Relaxed structures from a DFT study of these cases:
- Hf in place of one Ir atom in the top plane of the Ir(100) surface
- Hf in place of one Ir atom 1.8 Å below the Ir(100) surface
- Hf in place of one Ir atom 3.8 Å below the Ir(100) surface

They can include metastable forms, forms that only their symmetry keeps from distorting, and reference structures, such as a clean host or a free molecule. Many lattices were held, and may come from another functional. Learned potentials proposed many of the starting structures, and made any amorphous part.

A slab (1 Hf and 47 Ir atoms), relaxed in rev-vdW-DF2 with the first 16 atoms held:
48
Lattice="7.7231 0 0 0 7.7231 0 0 0 23.2" pbc="T T F"
Ir 1.931 0 5.5
Ir 5.792 0 5.5
Ir 0 1.931 5.5
Ir 3.862 1.931 5.5
Ir 1.931 3.862 5.5
Ir 5.792 3.862 5.5
Ir 0 5.792 5.5
Ir 3.862 5.792 5.5
Ir 0 0 7.431
Ir 3.862 0 7.431
Ir 1.931 1.931 7.431
Ir 5.792 1.931 7.431
Ir 0 3.862 7.431
Ir 3.862 3.862 7.431
Ir 1.931 5.792 7.431
Ir 5.792 5.792 7.431
Ir 3.865 1.931 9.362
Ir 7.72 1.931 9.362
Ir 1.931 3.865 9.362
Ir 5.792 3.865 9.35
Ir 3.865 5.792 9.35
Ir 7.719 5.792 9.35
Ir 1.931 7.719 9.362
Ir 5.792 7.719 9.35
Ir 0.006 0.005 11.289
Ir 3.856 0.006 11.289
Ir 1.931 1.931 11.294
Ir 5.793 1.931 11.258
Ir 0.006 3.856 11.289
Ir 3.857 3.856 11.289
Ir 1.931 5.792 11.258
Ir 5.792 5.792 11.292
Ir 5.792 0.009 13.201
Ir 5.793 3.852 13.201
Ir 0.009 5.792 13.201
Ir 3.852 5.793 13.201
Ir 1.931 0.023 13.271
Ir 0.023 1.93 13.27
Ir 3.839 1.931 13.271
Ir 1.931 3.839 13.27
Ir 5.793 1.931 15.056
Ir 3.897 3.897 15.059
Ir 7.689 3.896 15.059
Ir 1.931 5.792 15.056
Ir 5.793 5.792 15.068
Ir 3.897 7.688 15.059
Ir 7.688 7.688 15.059
Hf 1.931 1.931 15.361

A slab (1 Hf and 47 Ir atoms), relaxed in rev-vdW-DF2 with the first 16 atoms held:
48
Lattice="7.7231 0 0 0 7.7231 0 0 0 23.2" pbc="T T F"
Ir 1.931 0 5.5
Ir 5.792 0 5.5
Ir 0 1.931 5.5
Ir 3.862 1.931 5.5
Ir 1.931 3.862 5.5
Ir 5.792 3.862 5.5
Ir 0 5.792 5.5
Ir 3.862 5.792 5.5
Ir 0 0 7.431
Ir 3.862 0 7.431
Ir 1.931 1.931 7.431
Ir 5.792 1.931 7.431
Ir 0 3.862 7.431
Ir 3.862 3.862 7.431
Ir 1.931 5.792 7.431
Ir 5.792 5.792 7.431
Ir 1.931 0 9.324
Ir 5.792 3.861 9.324
Ir 5.792 0 9.36
Ir 0 1.931 9.358
Ir 3.862 1.931 9.358
Ir 1.931 3.862 9.368
Ir 0 5.792 9.358
Ir 3.862 5.792 9.358
Ir 0 0 11.292
Ir 3.862 0 11.292
Ir 1.931 1.918 11.287
Ir 5.792 1.931 11.292
Ir 3.874 3.861 11.287
Ir 7.71 3.861 11.287
Ir 1.931 5.805 11.287
Ir 5.792 5.792 11.292
Ir 5.792 0 13.231
Ir 3.878 1.914 13.24
Ir 7.706 1.914 13.24
Ir 3.878 5.809 13.24
Ir 7.706 5.809 13.24
Ir 1.931 0 13.264
Hf 1.931 3.862 13.293
Ir 5.792 3.861 13.264
Ir 3.882 0 15.076
Ir 7.702 0 15.076
Ir 1.931 1.918 15.117
Ir 5.792 1.91 15.076
Ir 3.874 3.862 15.117
Ir 7.71 3.861 15.117
Ir 1.931 5.805 15.117
Ir 5.792 5.813 15.076

A slab (1 Hf and 47 Ir atoms), relaxed in rev-vdW-DF2 with the first 16 atoms held:
48
Lattice="7.7231 0 0 0 7.7231 0 0 0 23.2" pbc="T T F"
Ir 1.931 0 5.5
Ir 5.792 0 5.5
Ir 0 1.931 5.5
Ir 3.862 1.931 5.5
Ir 1.931 3.862 5.5
Ir 5.792 3.862 5.5
Ir 0 5.792 5.5
Ir 3.862 5.792 5.5
Ir 0 0 7.431
Ir 3.862 0 7.431
Ir 1.931 1.931 7.431
Ir 5.792 1.931 7.431
Ir 0 3.862 7.431
Ir 3.862 3.862 7.431
Ir 1.931 5.792 7.431
Ir 5.792 5.792 7.431
Ir 1.933 -0.001 9.366
Ir 5.79 0 9.366
Ir 0 1.933 9.366
Ir 3.861 1.917 9.359
Ir 1.917 3.861 9.359
Ir 5.806 3.861 9.359
Ir 0 5.79 9.366
Ir 3.862 5.805 9.359
Ir 0 -0.001 11.315
Ir 3.861 0 11.316
Ir 1.909 1.909 11.309
Ir 5.814 1.908 11.31
Ir 0 3.861 11.316
Hf 3.862 3.861 11.295
Ir 1.909 5.813 11.31
Ir 5.814 5.814 11.31
Ir 0 1.938 13.277
Ir 3.862 1.936 13.284
Ir 1.936 3.86 13.284
Ir 5.786 3.861 13.284
Ir 0 5.782 13.277
Ir 3.861 5.785 13.285
Ir 1.939 7.722 13.277
Ir 5.783 7.722 13.277
Ir 1.925 1.924 15.115
Ir 5.797 1.925 15.115
Ir 0 3.859 15.138
Ir 3.861 3.86 15.103
Ir 1.925 5.796 15.116
Ir 5.797 5.796 15.116
Ir 0 7.722 15.09
Ir 3.861 7.722 15.138
